Relaxed structures: Pm-3m TmAu(100) on Pnma BiCuS2(100)

9 cells of TmAu(100) on 2 of BiCuS2(100), with [012] along [010]; the film is strained by +3.6% and −2.5% in the plane and −0.6% along its normal. The learned potential PET-MAD placed the film on the substrate, for up to three pairs of terminations. DFT then relaxed up to 6 Å on each side of the interface, with the rest of the substrate held and the rest of the film rigid, and the same atoms of each slab alone.

The interface (36 Au, 32 Bi, 32 Cu, 64 S and 36 Tm atoms), relaxed in r2SCAN+rVV10:
200
Lattice="-7.7835 0 0 -3.8918 -14.3842 0 0 0 51.2" pbc="T T F"
S -4.862 -2.696 6.729
S -0.971 -2.696 6.729
Bi -8.846 -7.991 7.131
Bi -4.954 -7.991 7.131
Bi -6.811 -1.061 7.429
Bi -2.92 -1.061 7.429
S -6.813 -6.044 7.461
S -2.921 -6.044 7.461
Cu -8.794 -4.564 7.921
Cu -4.902 -4.564 7.921
S -8.749 -12.819 8.312
S -4.858 -12.819 8.312
Cu -10.692 -11.657 8.343
Cu -6.8 -11.657 8.343
S -6.838 -9.457 8.421
S -2.946 -9.457 8.421
S -6.804 -1.455 9.978
S -2.912 -1.455 9.978
S -8.755 -4.617 10.148
S -4.863 -4.617 10.148
Bi -6.812 -6.36 10.597
Bi -2.921 -6.36 10.597
Cu -6.808 -9.674 10.698
Cu -2.917 -9.674 10.698
Bi -8.753 -13.505 10.785
Bi -4.862 -13.505 10.785
Cu -4.858 -2.434 10.783
Cu -0.966 -2.434 10.783
S -8.757 -8.658 11.445
S -4.865 -8.658 11.445
S -10.7 -11.811 11.53
S -6.809 -11.811 11.53
S -4.865 -2.588 13.049
S -0.973 -2.588 13.049
S -6.811 -5.77 13.149
S -2.919 -5.77 13.149
Bi -6.811 -0.89 13.726
Bi -2.919 -0.89 13.726
Cu -10.702 -11.911 13.816
Cu -6.811 -11.911 13.816
Cu -8.756 -4.719 13.863
Cu -4.865 -4.719 13.863
Bi -8.756 -8.082 13.954
Bi -4.865 -8.082 13.954
S -8.756 -12.962 14.53
S -4.865 -12.962 14.53
S -6.811 -9.78 14.63
S -2.919 -9.78 14.63
S -8.756 -4.604 16.139
S -4.865 -4.604 16.139
S -6.811 -1.422 16.239
S -2.919 -1.422 16.239
Bi -6.811 -6.302 16.815
Bi -2.919 -6.302 16.815
Cu -6.811 -9.665 16.905
Cu -2.919 -9.665 16.905
Bi -8.756 -13.495 17.043
Bi -4.865 -13.495 17.043
Cu -4.865 -2.473 16.953
Cu -0.973 -2.473 16.953
S -8.756 -8.614 17.619
S -4.865 -8.614 17.619
S -10.702 -11.797 17.719
S -6.811 -11.797 17.719
S -4.865 -2.588 19.228
S -0.973 -2.588 19.228
S -6.811 -5.77 19.328
S -2.919 -5.77 19.328
Bi -6.811 -0.89 19.904
Bi -2.919 -0.89 19.904
Cu -10.702 -11.911 19.995
Cu -6.811 -11.911 19.995
Cu -8.756 -4.719 20.042
Cu -4.865 -4.719 20.042
Bi -8.756 -8.082 20.132
Bi -4.865 -8.082 20.132
S -8.756 -12.962 20.709
S -4.865 -12.962 20.709
S -6.811 -9.78 20.809
S -2.919 -9.78 20.809
S -8.756 -4.604 22.317
S -4.865 -4.604 22.317
S -6.811 -1.422 22.417
S -2.919 -1.422 22.417
Bi -6.811 -6.302 22.994
Bi -2.919 -6.302 22.994
Cu -6.811 -9.665 23.084
Cu -2.919 -9.665 23.084
Cu -4.865 -2.473 23.131
Cu -0.973 -2.473 23.131
Bi -8.756 -13.495 23.222
Bi -4.865 -13.495 23.222
S -8.756 -8.614 23.798
S -4.865 -8.614 23.798
S -10.702 -11.797 23.898
S -6.811 -11.797 23.898
S -5.056 -2.556 25.42
S -0.82 -2.593 25.368
S -3.001 -5.823 25.502
S -6.946 -5.85 25.638
Cu -4.979 -4.744 25.754
Bi -2.948 -1.004 25.908
Cu -7.319 -11.663 26.078
Cu -10.596 -11.952 26.197
Cu -8.871 -4.675 26.18
Bi -8.816 -8.106 26.349
Bi -4.861 -8.076 26.355
S -4.382 -13.589 26.558
S -8.751 -13.212 26.828
Bi -6.977 -1.401 27.058
S -3.034 -9.934 27.152
S -6.83 -9.757 27.173
S -2.19 -3.894 28.074
Bi -6.635 -13.463 28.48
Cu -2.859 -1.773 28.464
Bi -3.858 -5.648 29.029
Cu -3.493 -10.538 29.231
Cu -6.719 -8.946 29.266
Bi -8.75 -6.8 29.483
S -7.188 -4.605 29.465
S -0.832 -1.258 29.849
S -4.355 -2.703 30.045
Bi -8.994 -13.785 30.459
Cu -6.698 -2.517 30.607
Tm -1.668 -3.6 30.705
S -4.282 -12.035 30.778
S -2.617 -9.017 30.83
S -7.335 -10.452 30.912
S -5.667 -7.533 30.854
Tm -6.121 -5.003 31.811
Tm -9.732 -11.258 32.032
Tm -4.955 -9.761 32.032
Tm -7.634 -0.191 31.998
Tm -6.614 -12.757 32.081
Tm -7.959 -8.207 32.14
Tm -3.18 -6.691 32.058
Tm -4.49 -1.795 32.398
Au -7.169 -2.753 33.317
Au -8.574 -5.607 33.534
Au -9.054 -13.602 33.792
Au -3.901 -4.322 33.752
Au -2.117 -0.744 33.846
Au -4.301 -12.161 34.092
Au -7.407 -10.576 34.107
Au -2.58 -8.943 34.097
Au -5.512 -7.257 34.063
Tm -1.55 -3.31 35.286
Tm -6.287 -4.795 35.431
Tm -7.962 -8.024 35.55
Tm -7.486 -0.262 35.49
Tm -6.677 -12.965 35.599
Tm -9.728 -11.353 35.608
Tm -4.981 -9.707 35.566
Tm -3.179 -6.467 35.58
Tm -4.492 -1.741 35.635
Au -9.046 -13.708 37.323
Au -4.29 -12.11 37.323
Au -7.317 -10.512 37.323
Au -2.56 -8.914 37.323
Au -5.587 -7.315 37.323
Au -8.614 -5.717 37.323
Au -3.857 -4.119 37.323
Au -6.884 -2.521 37.323
Au -2.128 -0.922 37.323
Tm -6.668 -12.909 39.067
Tm -9.695 -11.311 39.067
Tm -4.938 -9.713 39.067
Tm -7.965 -8.114 39.067
Tm -3.209 -6.516 39.067
Tm -6.236 -4.918 39.067
Tm -1.479 -3.32 39.067
Tm -4.506 -1.721 39.067
Tm -7.533 -0.123 39.067
Au -9.048 -13.705 40.849
Au -4.291 -12.107 40.849
Au -7.318 -10.509 40.849
Au -2.562 -8.911 40.849
Au -5.588 -7.312 40.849
Au -8.615 -5.714 40.849
Au -3.859 -4.116 40.849
Au -6.886 -2.518 40.849
Au -2.129 -0.919 40.849
Tm -6.672 -12.911 42.699
Tm -9.699 -11.312 42.699
Tm -4.943 -9.714 42.699
Tm -7.969 -8.116 42.699
Tm -3.213 -6.518 42.699
Tm -6.24 -4.919 42.699
Tm -1.483 -3.321 42.699
Tm -4.51 -1.723 42.699
Tm -7.537 -0.124 42.699
Au -9.054 -13.709 44.289
Au -4.297 -12.111 44.289
Au -7.324 -10.513 44.289
Au -2.567 -8.915 44.289
Au -5.594 -7.316 44.289
Au -8.621 -5.718 44.289
Au -3.865 -4.12 44.289
Au -6.892 -2.522 44.289
Au -2.135 -0.923 44.289

The strained slab of Pm-3m TmAu(100) alone (36 Au and 36 Tm atoms), relaxed in r2SCAN+rVV10:
72
Lattice="-7.7835 0 0 -3.8918 -14.3842 0 0 0 25.6" pbc="T T F"
Tm -6.698 -12.907 6.902
Tm -9.699 -11.307 6.92
Tm -4.927 -9.727 6.882
Tm -7.981 -8.112 6.865
Tm -3.239 -6.51 6.881
Tm -6.248 -4.911 6.919
Tm -1.477 -3.325 6.887
Tm -4.511 -1.733 6.886
Tm -7.554 -0.116 6.863
Au -9.079 -13.737 8.343
Au -5.612 -7.346 8.335
Au -8.643 -5.735 8.346
Au -2.139 -0.933 8.339
Au -4.307 -12.121 8.358
Au -7.308 -10.479 8.352
Au -2.562 -8.886 8.363
Au -3.85 -4.112 8.361
Au -6.886 -2.484 8.356
Tm -6.688 -12.908 10.271
Tm -9.709 -11.312 10.289
Tm -4.944 -9.71 10.278
Tm -7.977 -8.116 10.277
Tm -3.224 -6.512 10.276
Tm -6.249 -4.916 10.277
Tm -1.488 -3.319 10.274
Tm -4.514 -1.721 10.294
Tm -7.547 -0.12 10.269
Au -9.06 -13.708 12.026
Au -4.304 -12.11 12.026
Au -7.331 -10.511 12.026
Au -2.574 -8.913 12.026
Au -5.601 -7.315 12.026
Au -8.628 -5.717 12.026
Au -3.871 -4.119 12.026
Au -6.898 -2.52 12.026
Au -2.142 -0.922 12.026
Tm -6.682 -12.909 13.769
Tm -9.709 -11.311 13.769
Tm -4.952 -9.712 13.769
Tm -7.979 -8.114 13.769
Tm -3.222 -6.516 13.769
Tm -6.25 -4.918 13.769
Tm -1.493 -3.319 13.769
Tm -4.52 -1.721 13.769
Tm -7.547 -0.123 13.769
Au -9.062 -13.705 15.551
Au -4.305 -12.107 15.551
Au -7.332 -10.508 15.551
Au -2.575 -8.91 15.551
Au -5.602 -7.312 15.551
Au -8.629 -5.714 15.551
Au -3.873 -4.115 15.551
Au -6.899 -2.517 15.551
Au -2.143 -0.919 15.551
Tm -6.686 -12.91 17.402
Tm -9.713 -11.312 17.402
Tm -4.956 -9.714 17.402
Tm -7.983 -8.115 17.402
Tm -3.227 -6.517 17.402
Tm -6.254 -4.919 17.402
Tm -1.497 -3.321 17.402
Tm -4.524 -1.722 17.402
Tm -7.551 -0.124 17.402
Au -9.068 -13.709 18.991
Au -4.311 -12.111 18.991
Au -7.338 -10.512 18.991
Au -2.581 -8.914 18.991
Au -5.608 -7.316 18.991
Au -8.635 -5.718 18.991
Au -3.878 -4.12 18.991
Au -6.905 -2.521 18.991
Au -2.149 -0.923 18.991
